Relaxed point defects in Hg2GeSiP4 (I-4)

Each is one defect in a periodic cell, named by the atoms that it adds and removes. Nearby atoms may have rearranged, and its site needn't be the most stable one. Unless it was free, the lattice is the bulk crystal's, which may come from another functional.

One P vacancy (Ge6Hg12P23Si6, charge +3), relaxed in r2SCAN:
47
Lattice="2.8454 -8.5362 -5.3742 2.8454 8.5362 -5.3742 8.5362 -2.8454 5.3742" pbc="T T T"
Hg 5.605 -2.965 -8.14
P 7.206 -1.353 -6.833
P 4.231 1.18 -6.784
P 4.206 -4.472 -6.709
Ge 5.49 -0.415 -5.709
Hg 2.869 8.499 -5.376
Ge 5.637 -5.703 -5.345
Hg 8.511 -2.872 -5.251
P 4.522 4.187 -4.063
P 4.435 -7.158 -3.984
P 6.882 -4.274 -3.976
P 12.601 -4.26 -4.031
P 10.226 -1.509 -4.048
P 4.469 -1.417 -3.958
Si 5.662 -8.54 -2.729
Hg 2.852 -5.672 -2.68
Hg 8.538 -5.721 -2.659
Si 5.699 -2.855 -2.711
Si 11.383 -2.906 -2.712
Hg 2.788 0.083 -2.678
Hg 8.84 -0.173 -2.458
Si 5.486 3.189 -2.373
P 10.035 -9.748 -1.353
P 7.058 -7.401 -1.363
P 4.322 -4.071 -1.366
P 9.968 -4.048 -1.38
P 1.422 -1.629 -1.388
P 7.062 -1.583 -1.413
P 10.012 1.685 -1.38
P 7.161 4.12 -1.379
P 4.3 1.659 -1.345
Hg 6.016 -5.519 -0.215
Ge 8.573 -8.55 -0.013
Hg 11.306 -5.68 0.005
Ge 2.878 -2.819 -0.013
Ge 8.525 -2.803 -0.012
Hg 5.707 0.007 0.013
Hg 11.353 -0.044 0.002
Ge 8.514 2.817 0.024
P 9.728 -7.09 1.406
P 7.337 -4.224 1.432
P 4.049 -1.356 1.356
P 9.725 -1.35 1.374
P 7.302 1.381 1.389
Si 8.557 -5.66 2.674
Hg 5.702 -2.713 2.67
Si 8.525 0.016 2.703

One P vacancy (Ge6Hg12P23Si6, charge -3), loosely relaxed in r2SCAN:
47
Lattice="2.8454 -8.5362 -5.3742 2.8454 8.5362 -5.3742 8.5362 -2.8454 5.3742" pbc="T T T"
Hg 5.715 -0.004 -10.709
Hg 5.815 -2.962 -8.086
Si 8.533 -0.059 -8.049
Hg 5.68 2.912 -7.926
P 7.073 -1.182 -6.781
P 4.184 1.185 -6.756
P 4.206 -4.472 -6.745
Hg 8.446 -2.872 -5.5
Ge 5.632 -5.744 -5.35
Hg 2.853 -2.794 -5.356
Hg 2.887 2.91 -5.392
Ge 5.821 0.279 -5.235
Hg 8.064 2.262 -4.718
P 10.187 -1.521 -4.121
P 12.603 -4.263 -3.981
P 6.832 -4.212 -4.011
P 4.51 -1.416 -4.036
P 4.655 4.119 -4.028
P 4.439 -7.156 -3.903
Si 5.981 2.54 -2.868
Si 5.635 -2.829 -2.706
Si 11.387 -2.829 -2.733
Hg 8.409 -5.666 -2.61
Hg 8.746 -0.024 -2.64
Hg 2.957 0.054 -2.63
P 10.016 -9.764 -1.426
P 9.98 -4.009 -1.413
P 1.404 -1.618 -1.414
P 7.053 -1.536 -1.443
P 10.022 1.74 -1.394
P 4.328 1.777 -1.401
P 7.037 4.047 -1.423
P 6.981 -7.318 -1.307
P 4.436 -4.109 -1.259
Ge 8.537 -8.535 -0.072
Ge 2.872 -2.879 -0.052
Ge 8.541 -2.762 -0.038
Hg 5.622 0.089 -0.021
Ge 8.494 2.913 -0.019
P 7.321 -4.344 1.177
P 9.735 -7.082 1.365
P 4.058 -1.402 1.354
P 9.767 -1.339 1.37
P 7.308 1.435 1.391
Si 8.543 -5.611 2.593
Hg 5.744 -2.944 2.625
Si 8.536 0.026 2.657

One P vacancy (Ge6Hg12P23Si6, charge +1), loosely relaxed in r2SCAN:
47
Lattice="2.8454 -8.5362 -5.3742 2.8454 8.5362 -5.3742 8.5362 -2.8454 5.3742" pbc="T T T"
Si 8.494 -0.051 -8.078
Hg 5.614 2.816 -8.063
Hg 5.623 -2.851 -8.027
P 7.09 -1.204 -6.781
P 4.217 -4.51 -6.743
P 4.272 1.16 -6.718
Ge 5.669 -5.713 -5.378
Hg 2.883 -2.812 -5.354
Hg 2.874 8.516 -5.361
Hg 8.432 -2.732 -5.335
Ge 5.917 0.216 -5.196
P 4.573 -1.436 -4.068
P 4.47 -7.154 -3.986
P 6.894 -4.264 -4.007
P 12.581 -4.245 -4.019
P 10.223 -1.516 -4.032
P 4.465 4.198 -4.033
Hg 2.883 -0.081 -2.77
Hg 8.542 -5.702 -2.69
Si 5.666 -2.852 -2.731
Hg 8.488 5.727 -2.653
Si 11.405 -2.876 -2.65
Hg 8.766 -0.171 -2.489
Si 5.554 3.009 -2.535
P 10.009 -9.772 -1.373
P 7.079 -7.408 -1.399
P 4.28 -4.087 -1.401
P 9.979 -4.072 -1.371
P 1.389 -1.643 -1.399
P 7.037 -1.62 -1.398
P 4.281 1.602 -1.406
P 9.98 1.676 -1.397
P 7.042 4.087 -1.341
Hg 5.952 -5.562 -0.242
Hg 11.368 -0.069 -0.055
Ge 8.563 -8.554 -0.01
Ge 2.837 -2.854 -0.016
Ge 8.522 -2.832 -0.013
Hg 5.665 0.004 0.015
Ge 8.498 2.837 0.015
P 9.735 -7.064 1.349
P 7.303 -4.259 1.415
P 4.036 -1.397 1.356
P 9.742 -1.404 1.379
P 7.313 1.36 1.377
Si 8.538 -5.689 2.656
Si 8.532 -0.028 2.682

One P vacancy (Ge6Hg12P23Si6, charge -1), loosely relaxed in r2SCAN:
47
Lattice="2.8454 -8.5362 -5.3742 2.8454 8.5362 -5.3742 8.5362 -2.8454 5.3742" pbc="T T T"
Hg 5.697 -0.03 -10.693
Hg 5.742 -2.949 -8.123
Si 8.484 -0.084 -8.088
Hg 5.572 2.769 -8.019
P 4.207 -4.493 -6.755
P 7.054 -1.211 -6.819
P 4.168 1.152 -6.696
Ge 5.676 -5.728 -5.405
Hg 8.417 -2.776 -5.424
Ge 11.382 -0.019 -5.37
Hg 2.848 2.861 -5.352
Ge 5.667 5.629 -5.369
Hg 2.895 -2.806 -5.344
Ge 5.921 0.264 -5.271
P 4.567 -1.399 -4.066
P 4.47 -7.153 -3.97
P 6.859 -4.244 -4.012
P 12.573 -4.246 -3.951
P 10.153 -1.492 -4.036
P 4.587 4.11 -3.974
Si 5.946 2.639 -2.751
Hg 8.519 -5.689 -2.713
Si 5.646 -2.839 -2.742
Si 11.352 -2.843 -2.674
Hg 2.938 -0.02 -2.673
Hg 8.447 5.681 -2.58
Hg 8.704 -0.064 -2.511
P 9.993 -9.766 -1.361
P 7.065 -7.412 -1.407
P 4.277 -4.087 -1.408
P 9.96 -4.064 -1.367
P 1.398 -1.642 -1.381
P 7.025 -1.61 -1.404
P 4.342 1.688 -1.42
P 9.987 1.717 -1.355
P 6.983 4.087 -1.303
Hg 5.944 -5.562 -0.221
Ge 8.518 -2.803 -0.013
Hg 5.622 0.031 -0.013
Ge 8.483 2.919 0.012
P 9.729 -7.057 1.358
P 7.311 -4.241 1.419
P 4.041 -1.418 1.352
P 9.735 -1.388 1.407
P 7.316 1.375 1.362
Si 8.541 -5.672 2.667
Si 8.513 -0.01 2.691

One P vacancy (Ge6Hg12P23Si6, charge +2, atomic moments summing to 0.5 μB), loosely relaxed in r2SCAN:
47
Lattice="2.8454 -8.5362 -5.3742 2.8454 8.5362 -5.3742 8.5362 -2.8454 5.3742" pbc="T T T"
Hg 5.594 -2.935 -8.096
Si 8.506 -0.044 -8.087
Hg 5.633 2.839 -8.058
P 7.121 -1.295 -6.842
P 4.234 1.192 -6.751
P 4.212 -4.504 -6.722
Ge 5.772 -0.017 -5.407
Ge 5.656 -5.712 -5.348
Hg 8.454 -2.77 -5.307
P 4.498 4.18 -4.05
P 4.459 -7.155 -3.97
P 6.896 -4.262 -3.988
P 12.603 -4.251 -4.026
P 10.232 -1.517 -4.036
P 4.517 -1.446 -4.026
Hg 8.538 -5.712 -2.672
Si 5.678 -2.854 -2.715
Si 11.402 -2.903 -2.677
Hg 2.857 -0.027 -2.746
Hg 8.804 -0.185 -2.469
Si 5.505 3.129 -2.417
P 10.019 -9.765 -1.362
P 7.071 -7.412 -1.38
P 4.292 -4.082 -1.389
P 9.976 -4.061 -1.373
P 1.402 -1.637 -1.392
P 7.045 -1.603 -1.398
P 4.284 1.631 -1.378
P 9.988 1.684 -1.396
P 7.107 4.121 -1.34
Hg 5.978 -5.541 -0.244
Ge 8.57 -8.553 -0.008
Hg 11.371 -5.674 -0.01
Ge 2.855 -2.84 -0.016
Ge 8.525 -2.817 -0.01
Hg 11.339 -0.054 -0.034
Hg 0.041 -0.016 0.007
Hg 5.684 0.015 0.014
Ge 8.509 2.826 0.025
P 4.047 -1.38 1.347
P 9.735 -7.07 1.368
P 7.318 -4.247 1.415
P 9.736 -1.386 1.387
P 7.31 1.371 1.388
Si 8.548 -5.675 2.662
Hg 5.676 -2.765 2.683
Si 8.525 -0.015 2.694

One P vacancy (Ge6Hg12P23Si6, charge -2, atomic moments summing to 0.5 μB), loosely relaxed in r2SCAN:
47
Lattice="2.8454 -8.5362 -5.3742 2.8454 8.5362 -5.3742 8.5362 -2.8454 5.3742" pbc="T T T"
Hg 5.715 -2.931 -8.133
Si 8.536 -0.039 -8.061
Hg 5.734 2.897 -7.947
P 4.227 -4.486 -6.763
P 7.082 -1.234 -6.847
P 4.221 1.164 -6.778
Hg 2.87 -8.511 -5.359
Ge 5.712 -5.734 -5.421
Hg 8.402 -2.815 -5.417
Hg 2.897 2.842 -5.405
Hg 2.848 -2.854 -5.336
Ge 5.85 0.155 -5.326
Hg 7.911 2.206 -4.595
P 4.533 -1.461 -4.063
P 10.197 -1.524 -4.096
P 4.59 4.201 -4.053
P 4.49 -7.142 -3.972
P 6.868 -4.247 -3.999
P 12.6 -4.242 -4.015
Si 5.963 2.836 -2.815
Si 5.647 -2.862 -2.703
Si 11.386 -2.854 -2.718
Hg 2.963 0.041 -2.727
Hg 8.805 -0.096 -2.551
Hg 8.392 -5.705 -2.545
P 4.418 1.739 -1.5
P 9.995 -9.733 -1.421
P 9.991 -4.046 -1.393
P 1.407 -1.58 -1.44
P 7.061 -1.577 -1.436
P 10.02 1.736 -1.375
P 7.067 4.167 -1.356
P 6.9 -7.301 -1.217
P 4.427 -4.107 -1.234
Ge 2.866 -2.829 -0.07
Ge 8.519 -8.515 -0.044
Ge 8.524 -2.815 -0.03
Hg 5.666 0.081 -0.031
Ge 8.482 2.909 -0.013
P 7.276 -4.388 1.185
P 4.078 -1.371 1.345
P 9.73 -7.094 1.399
P 9.74 -1.352 1.36
P 7.293 1.445 1.408
Si 8.533 -5.61 2.605
Hg 5.775 -2.896 2.603
Si 8.532 0.026 2.656

One P vacancy (Ge6Hg12P23Si6, charge -4, atomic moments summing to 0.5 μB), relaxed in r2SCAN:
47
Lattice="2.8454 -8.5362 -5.3742 2.8454 8.5362 -5.3742 8.5362 -2.8454 5.3742" pbc="T T T"
Hg 5.712 -0.017 -10.694
Hg 5.811 -2.923 -8.052
Si 8.537 -0.074 -8.038
Hg 5.636 2.854 -7.907
P 4.213 -4.484 -6.738
P 7.106 -1.179 -6.735
P 4.239 1.115 -6.688
Hg 8.528 -2.863 -5.47
Ge 5.656 -5.762 -5.356
Ge 11.365 -0.021 -5.403
Hg 2.9 2.891 -5.449
Hg 2.855 -2.799 -5.329
Ge 5.945 0.3 -5.068
Hg 8.087 2.466 -4.855
P 12.598 -4.277 -3.974
P 6.837 -4.213 -4.016
P 10.184 -1.487 -4.032
P 4.536 -1.425 -4.025
P 4.617 4.159 -4.023
P 4.45 -7.165 -3.898
Hg 8.308 0.186 -2.989
Si 5.994 2.566 -2.965
Si 5.637 -2.841 -2.687
Si 11.405 -2.821 -2.719
Hg 8.585 5.601 -2.719
Hg 8.419 -5.669 -2.618
Hg 2.963 0.061 -2.644
P 10.015 -9.761 -1.403
P 9.993 -4.024 -1.41
P 1.41 -1.615 -1.406
P 7.072 -1.579 -1.443
P 9.969 1.641 -1.436
P 4.362 1.783 -1.431
P 7.05 4.015 -1.429
P 6.992 -7.328 -1.307
P 4.386 -4.103 -1.296
Hg 5.657 0.081 -0.063
Ge 2.864 -2.866 -0.036
Ge 8.533 -2.794 -0.033
Ge 8.535 2.878 -0.039
P 7.348 -4.36 1.244
P 4.081 -1.392 1.349
P 9.739 -7.09 1.383
P 9.757 -1.347 1.364
P 7.321 1.43 1.393
Si 8.531 -5.66 2.657
Si 8.538 0.015 2.664

One Hg vacancy (Ge6Hg11P24Si6, charge -2), relaxed in r2SCAN:
47
Lattice="2.8454 -8.5362 -5.3742 2.8454 8.5362 -5.3742 8.5362 -2.8454 5.3742" pbc="T T T"
Hg 5.691 -2.847 -8.061
P 4.401 1.266 -6.966
P 7.181 -1.227 -6.758
P 4.238 -4.485 -6.732
Ge 5.659 0.006 -5.455
Hg 2.988 2.745 -5.49
Ge 5.673 -5.735 -5.337
Hg 8.559 -2.853 -5.35
Hg 2.938 -8.425 -5.221
Hg 2.782 -2.978 -5.201
P 6.897 -4.223 -4.003
P 12.576 -4.221 -4.003
P 4.495 -1.456 -4.021
P 10.191 -1.476 -3.991
P 6.882 1.457 -4.035
P 4.493 4.236 -4.027
P 4.437 -6.985 -3.793
Si 5.677 -8.521 -2.73
Si 5.66 -2.865 -2.678
Hg 2.829 -0.011 -2.691
Hg 8.548 0.033 -2.712
Si 5.688 2.838 -2.715
Hg 8.522 -5.672 -2.635
Si 11.408 -2.844 -2.644
P 4.133 -4.121 -1.609
P 10.016 -9.729 -1.352
P 7.055 -7.337 -1.356
P 1.33 -1.601 -1.355
P 7.084 -1.643 -1.4
P 4.309 1.634 -1.384
P 10.015 1.637 -1.367
P 7.083 4.047 -1.397
P 10.038 -4.078 -1.324
Hg 5.564 -5.593 -0.135
Ge 2.865 -2.865 -0.095
Ge 8.557 -8.489 0.047
Ge 8.535 -2.852 -0.013
Hg 5.71 -0.009 0.01
Ge 8.538 2.842 -0.012
P 7.296 -4.315 1.333
P 4.037 -1.396 1.347
P 9.755 -1.363 1.335
P 7.333 1.396 1.394
P 9.787 -7.223 1.598
Si 8.529 -5.696 2.648
Hg 5.717 -2.808 2.682
Si 8.554 -0.002 2.686

One Si vacancy (Ge6Hg12P24Si5, charge -4), relaxed in r2SCAN:
47
Lattice="2.8454 -8.5362 -5.3742 2.8454 8.5362 -5.3742 8.5362 -2.8454 5.3742" pbc="T T T"
Hg 5.682 -0.018 -10.723
Hg 5.821 -2.947 -8.24
Si 8.532 -0.051 -8.06
Hg 5.658 2.86 -7.945
P 4.256 -4.51 -6.764
P 7.196 -1.298 -6.765
P 4.245 1.151 -6.668
Hg 8.694 -3.01 -5.484
Ge 5.684 -5.811 -5.387
Hg 2.905 -2.85 -5.366
Ge 5.838 -0.024 -5.355
Ge 11.37 -0.007 -5.384
Ge 5.566 5.725 -5.385
Hg 2.983 2.994 -5.265
Hg 8.381 2.718 -5.222
P 6.851 -4.237 -4.032
P 10.191 -1.483 -3.985
P 4.504 -1.433 -3.995
P 4.429 -7.164 -3.918
P 12.611 -4.258 -3.937
P 6.679 1.495 -3.859
P 4.725 4.181 -3.932
Hg 8.448 0.055 -2.855
Hg 8.528 -5.679 -2.74
Si 5.671 -2.864 -2.697
Si 11.426 -2.841 -2.667
Si 11.338 2.857 -2.713
Hg 2.948 0.156 -2.543
Hg 8.441 5.598 -2.511
P 1.368 -1.57 -1.484
P 4.385 1.87 -1.467
P 7.007 3.817 -1.516
P 9.993 -9.734 -1.4
P 7.059 -7.324 -1.379
P 9.999 -4.038 -1.375
P 7.042 -1.629 -1.383
P 9.995 1.623 -1.394
P 4.286 -4.005 -1.334
Hg 5.551 0.127 -0.08
Ge 8.538 2.934 -0.06
Ge 8.504 -2.823 -0.012
P 7.296 -4.308 1.342
P 9.739 -1.348 1.34
P 7.356 1.403 1.332
P 9.736 -7.072 1.375
P 4.051 -1.397 1.358
Si 8.534 0.02 2.656

One Si vacancy (Ge6Hg12P24Si5, charge -3, atomic moments summing to 0.6 μB), relaxed in r2SCAN:
47
Lattice="2.8454 -8.5362 -5.3742 2.8454 8.5362 -5.3742 8.5362 -2.8454 5.3742" pbc="T T T"
Hg 5.69 -0.021 -10.721
Hg 5.829 -2.981 -8.102
Si 8.525 -0.052 -8.067
Hg 5.661 2.868 -7.968
P 4.244 -4.522 -6.741
P 7.201 -1.274 -6.727
P 4.219 1.173 -6.71
Hg 8.695 -3.017 -5.471
Ge 5.687 -5.817 -5.376
Hg 2.9 -2.824 -5.368
Ge 5.786 0.022 -5.367
Ge 5.622 5.679 -5.394
Hg 8.439 2.719 -5.263
Hg 2.903 2.946 -5.304
P 6.855 -4.237 -4.04
P 10.168 -1.464 -3.996
P 4.497 -1.412 -3.997
P 4.683 4.104 -3.996
P 4.428 -7.166 -3.921
P 12.642 -4.268 -3.928
P 6.674 1.599 -3.903
Hg 8.448 0.09 -2.753
Hg 8.53 -5.681 -2.749
Si 5.683 -2.848 -2.721
Si 11.409 -2.843 -2.694
Hg 2.937 0.143 -2.52
Hg 8.453 5.6 -2.509
P 4.376 1.858 -1.455
P 7.028 3.823 -1.505
P 10.001 -9.744 -1.394
P 7.071 -7.332 -1.397
P 4.323 -4.021 -1.363
P 9.996 -4.041 -1.395
P 1.379 -1.604 -1.448
P 7.034 -1.608 -1.387
P 9.987 1.659 -1.395
Hg 5.535 0.115 -0.068
Ge 8.53 -8.543 -0.018
Ge 8.515 -2.822 -0.028
Ge 8.537 2.942 -0.029
P 7.306 -4.294 1.339
P 7.352 1.392 1.328
P 9.747 -7.069 1.36
P 4.048 -1.417 1.372
P 9.736 -1.37 1.354
Si 8.515 -5.674 2.647
Si 8.529 0.016 2.657

One Ge vacancy (Ge5Hg12P24Si6, charge -4), loosely relaxed in r2SCAN:
47
Lattice="2.8454 -8.5362 -5.3742 2.8454 8.5362 -5.3742 8.5362 -2.8454 5.3742" pbc="T T T"
Hg 5.716 -0.02 -10.669
Si 8.553 -0.103 -8.079
Hg 5.838 -2.697 -7.956
Hg 5.56 2.7 -7.903
P 4.25 -4.463 -6.775
P 7.065 -0.923 -6.682
P 4.3 0.96 -6.617
Hg 8.398 -2.694 -5.511
Hg 2.933 2.731 -5.487
Ge 5.696 -5.704 -5.403
Ge 5.699 5.642 -5.407
Hg 2.972 -2.793 -5.176
Hg 8.418 2.711 -5.188
P 4.745 -1.376 -4.125
P 6.611 1.344 -4.117
P 4.535 -7.151 -3.978
P 6.874 -4.222 -4.017
P 10.106 -1.419 -4.028
P 4.474 4.24 -3.99
P 12.533 -4.19 -3.943
Hg 3.014 -0.115 -2.81
Hg 8.406 0.156 -2.819
Si 5.583 -2.867 -2.724
Si 11.356 -2.713 -2.661
Si 5.771 2.845 -2.733
Si 11.38 2.83 -2.678
Hg 8.543 5.674 -2.682
Hg 8.518 -5.634 -2.647
P 10.013 -9.74 -1.367
P 7.063 -7.328 -1.406
P 4.304 -4.139 -1.365
P 10.033 -4.048 -1.359
P 7.08 -1.696 -1.436
P 1.404 -1.63 -1.392
P 9.989 1.641 -1.357
P 4.33 1.666 -1.414
P 7.043 4.098 -1.33
Hg 5.754 0.009 -0.077
Ge 8.507 -8.522 -0.015
Ge 8.527 -2.857 -0.023
Ge 8.54 2.893 0.007
P 4.107 -1.403 1.298
P 9.739 -7.087 1.386
P 7.329 -4.343 1.363
P 9.736 -1.414 1.395
P 7.341 1.4 1.385
Si 8.561 -0.005 2.683

One Ge vacancy (Ge5Hg12P24Si6, charge -3, atomic moments summing to 0.6 μB), loosely relaxed in r2SCAN:
47
Lattice="2.8454 -8.5362 -5.3742 2.8454 8.5362 -5.3742 8.5362 -2.8454 5.3742" pbc="T T T"
Hg 5.719 -0.012 -10.692
Si 8.544 -0.07 -8.097
Hg 5.794 -2.753 -7.987
Hg 5.579 2.74 -7.937
P 4.241 -4.465 -6.763
P 7.035 -0.963 -6.743
P 4.328 0.986 -6.659
Hg 8.384 -2.688 -5.464
Ge 5.704 -5.695 -5.403
Hg 2.937 2.74 -5.421
Hg 2.964 -2.791 -5.177
Hg 8.413 2.692 -5.204
P 4.73 -1.352 -4.127
P 6.602 1.342 -4.102
P 4.52 -7.135 -3.992
P 6.877 -4.212 -4.008
P 12.554 -4.21 -3.972
P 10.129 -1.409 -4.01
P 4.493 4.235 -3.987
Hg 3.002 -0.113 -2.798
Hg 8.407 0.156 -2.805
Si 5.595 -2.847 -2.718
Si 11.371 -2.769 -2.675
Si 5.76 2.84 -2.706
Si 11.379 2.832 -2.669
Hg 8.52 -5.639 -2.647
P 10.016 -9.741 -1.377
P 7.063 -7.324 -1.402
P 4.312 -4.122 -1.362
P 10.032 -4.057 -1.356
P 7.086 -1.683 -1.429
P 1.404 -1.632 -1.387
P 9.993 1.622 -1.355
P 4.326 1.655 -1.399
P 7.048 4.115 -1.334
Hg 5.754 0.006 -0.06
Ge 8.521 -8.524 -0.018
Ge 2.858 -2.882 -0.028
Ge 8.524 -2.865 -0.019
Ge 8.532 2.88 0.002
P 4.098 -1.4 1.314
P 9.74 -7.077 1.385
P 7.32 -4.353 1.36
P 9.737 -1.426 1.396
P 7.338 1.401 1.388
Hg 5.707 -2.858 2.681
Si 8.563 -0.002 2.679

One interstitial P atom (Ge6Hg12P25Si6, charge +1), loosely relaxed in r2SCAN:
49
Lattice="2.8454 -8.5362 -5.3742 2.8454 8.5362 -5.3742 8.5362 -2.8454 5.3742" pbc="T T T"
Hg 5.665 -0.249 -10.561
Hg 6.756 -2.745 -7.89
P 3.84 -4.485 -6.753
P 4.222 1.241 -6.735
P 7.494 -0.967 -6.546
Ge 5.621 -5.63 -5.52
Ge 5.684 0.012 -5.418
Hg 8.692 -3.018 -5.239
P 4.714 4.109 -4.178
P 4.462 -7.137 -4.094
P 6.861 -4.253 -4.079
P 10.202 -1.474 -3.991
P 4.477 -1.429 -4.033
P 6.958 1.386 -4.038
P 12.375 -4.372 -3.871
P 1.69 5.041 -3.172
Si 5.779 -8.43 -2.782
Si 5.702 -2.844 -2.78
Si 5.757 2.757 -2.776
Hg 2.845 -5.713 -2.729
Hg 8.585 -5.653 -2.731
Hg 2.748 -0.019 -2.691
Hg 8.558 -0.041 -2.708
Si 11.325 2.815 -2.721
Hg 8.452 5.694 -2.749
Si 11.332 -2.808 -2.59
P 4.368 -4.088 -1.491
P 4.231 1.673 -1.508
P 7.06 3.998 -1.462
P 7.163 -7.274 -1.445
P 9.911 -4.013 -1.366
P 1.357 -1.692 -1.394
P 7.033 -1.624 -1.428
P 9.971 1.607 -1.399
P 9.94 -9.936 -1.304
Ge 8.527 -8.571 -0.06
Ge 2.95 -2.868 -0.144
Hg 5.589 0.019 -0.14
Ge 8.418 2.747 -0.07
Hg 5.706 -5.728 -0.038
Ge 8.434 -2.836 -0.015
Hg 11.318 0.036 0.068
Hg 11.231 -5.55 0.158
P 4.053 -1.368 1.29
P 7.193 1.31 1.317
P 9.689 -7.117 1.376
P 7.276 -4.318 1.364
P 9.656 -1.403 1.359
Si 8.316 -0.147 2.662

One interstitial P atom (Ge6Hg12P25Si6, charge +3), loosely relaxed in r2SCAN:
49
Lattice="2.8454 -8.5362 -5.3742 2.8454 8.5362 -5.3742 8.5362 -2.8454 5.3742" pbc="T T T"
Hg 5.772 -0.23 -10.534
Hg 6.755 -2.7 -8.101
P 4.161 1.283 -6.758
P 3.895 -4.534 -6.651
P 7.295 -0.962 -6.607
Ge 5.68 -5.613 -5.438
Ge 11.38 -0.02 -5.38
Ge 5.576 0.059 -5.39
Hg 8.566 -2.843 -5.256
P 4.544 4.071 -4.222
P 6.901 1.444 -4.069
P 4.479 -7.097 -4.042
P 12.384 -4.266 -3.957
P 6.908 -4.223 -4.021
P 4.484 -1.453 -4.006
P 10.152 -1.419 -3.979
Si 5.709 2.805 -2.784
Si 5.748 -8.409 -2.726
Hg 2.839 -5.692 -2.696
Si 5.718 -2.832 -2.712
Hg 2.831 -0.046 -2.656
Hg 8.484 0.019 -2.735
Hg 8.544 -5.626 -2.649
Si 11.281 -2.787 -2.619
P 4.258 1.709 -1.451
P 9.941 1.652 -1.454
P 6.948 4.129 -1.489
P 7.176 -7.293 -1.416
P 4.368 -4.091 -1.446
P 1.384 -1.678 -1.377
P 7.069 -1.588 -1.372
P 9.927 -4.003 -1.338
P 9.934 -9.98 -1.206
Ge 8.411 2.907 -0.261
Hg 5.392 -0.116 -0.247
Ge 2.918 -2.893 -0.118
Hg 5.732 -5.725 -0.04
Ge 8.455 -2.844 0.023
Hg 11.151 -0.022 -0.019
Hg 11.231 -5.537 0.174
P 9.714 -7.101 1.394
P 7.281 -4.322 1.37
P 9.703 -1.476 1.428
P 4.01 -1.399 1.394
P 7.694 1.603 1.657
P 9.796 2.114 2.091
Hg 5.681 -2.835 2.628
Si 8.513 -5.696 2.654
Si 8.392 -0.303 2.797

One interstitial P atom (Ge6Hg12P25Si6, charge -1), loosely relaxed in r2SCAN:
49
Lattice="2.8454 -8.5362 -5.3742 2.8454 8.5362 -5.3742 8.5362 -2.8454 5.3742" pbc="T T T"
Hg 5.683 -2.959 -7.934
P 4.269 1.184 -6.854
P 4.098 -4.567 -6.822
P 7.145 -1.211 -6.776
Ge 5.618 -5.722 -5.439
Ge 5.665 -0.016 -5.419
Hg 8.505 -2.821 -5.35
Ge 11.29 -0.046 -5
P 4.449 -1.502 -4.065
P 6.85 1.493 -4.054
P 4.449 4.292 -4.086
P 4.547 -7.219 -3.983
P 6.845 -4.266 -4.037
P 12.478 -4.335 -3.906
P 9.985 -1.485 -3.782
Hg 8.542 -5.743 -2.777
Hg 2.848 0.027 -2.783
Si 5.663 2.916 -2.783
Si 5.749 -8.561 -2.683
Hg 2.979 -5.675 -2.73
Si 5.664 -2.859 -2.735
Si 11.322 -2.886 -2.666
Hg 8.371 0.118 -2.562
P 4.266 1.704 -1.485
P 7.035 4.181 -1.488
P 7.235 -7.474 -1.37
P 9.95 -4.113 -1.402
P 4.32 -4.032 -1.363
P 6.983 -1.632 -1.378
P 1.354 -1.508 -1.397
P 9.971 1.749 -1.418
P 10.441 -9.34 -0.4
Hg 5.727 -5.857 -0.182
Hg 11.488 0.062 -0.204
Ge 2.804 -2.788 -0.087
Ge 8.517 -2.844 -0.102
Ge 8.475 2.968 -0.128
Hg 11.268 -5.774 -0.008
Hg 5.539 0.058 -0.048
Hg 11.27 5.477 0.119
P 9.87 -1.387 1.118
P 7.337 1.447 1.125
P 7.362 -4.377 1.219
P 4.006 -1.404 1.314
P 9.697 -7.031 1.568
Si 8.608 0.014 2.268
Hg 5.759 -2.992 2.49
Si 8.517 -5.566 2.696
P 6.728 -0.758 3.036

One interstitial P atom (Ge6Hg12P25Si6, charge -3), loosely relaxed in r2SCAN:
49
Lattice="2.8454 -8.5362 -5.3742 2.8454 8.5362 -5.3742 8.5362 -2.8454 5.3742" pbc="T T T"
Si 8.588 -0.188 -7.957
Hg 4.676 -2.26 -7.936
P 7.041 -1.375 -6.852
P 4.253 1.18 -6.843
P 3.883 -4.982 -5.878
Ge 5.753 0.009 -5.453
Hg 2.936 2.862 -5.47
Hg 8.539 -2.882 -5.427
Hg 3.344 -2.655 -5.282
Ge 5.873 -5.697 -5.047
P 12.282 -3.771 -4.656
P 6.878 1.532 -4.083
P 10.106 -1.399 -4.004
P 4.382 4.352 -3.999
P 4.648 -7.21 -3.767
P 7.11 -4.23 -3.769
P 4.638 -1.2 -3.791
Si 11.401 -2.862 -2.816
Hg 8.44 0.032 -2.764
Hg 2.548 0.07 -2.815
Si 5.565 2.874 -2.832
Hg 2.837 -5.64 -2.703
Si 5.769 -2.795 -2.684
Si 11.359 2.788 -2.741
Hg 8.826 -5.819 -2.536
P 1.844 3.76 -2.477
P 6.997 4.06 -1.565
P 9.974 1.624 -1.451
P 4.055 1.781 -1.526
P 10.221 -9.706 -1.441
P 7.169 -7.428 -1.384
P 4.399 -4.062 -1.411
P 10.254 -4.134 -1.36
P 1.451 -1.745 -1.44
P 7.033 -1.583 -1.317
Hg 5.384 0.1 -0.266
Ge 8.491 -3.014 -0.233
Ge 8.453 2.861 -0.187
Ge 8.637 -8.593 -0.012
Hg 5.802 -5.736 -0.043
Ge 2.91 -2.928 -0.018
Hg 0.373 -0.041 0.066
P 9.624 -1.457 1.029
P 7.187 1.362 1.093
P 9.78 -7.018 1.312
P 4.091 -1.42 1.338
P 7.346 -4.321 1.362
Si 8.469 -0.013 2.253
Hg 5.809 -2.742 2.738
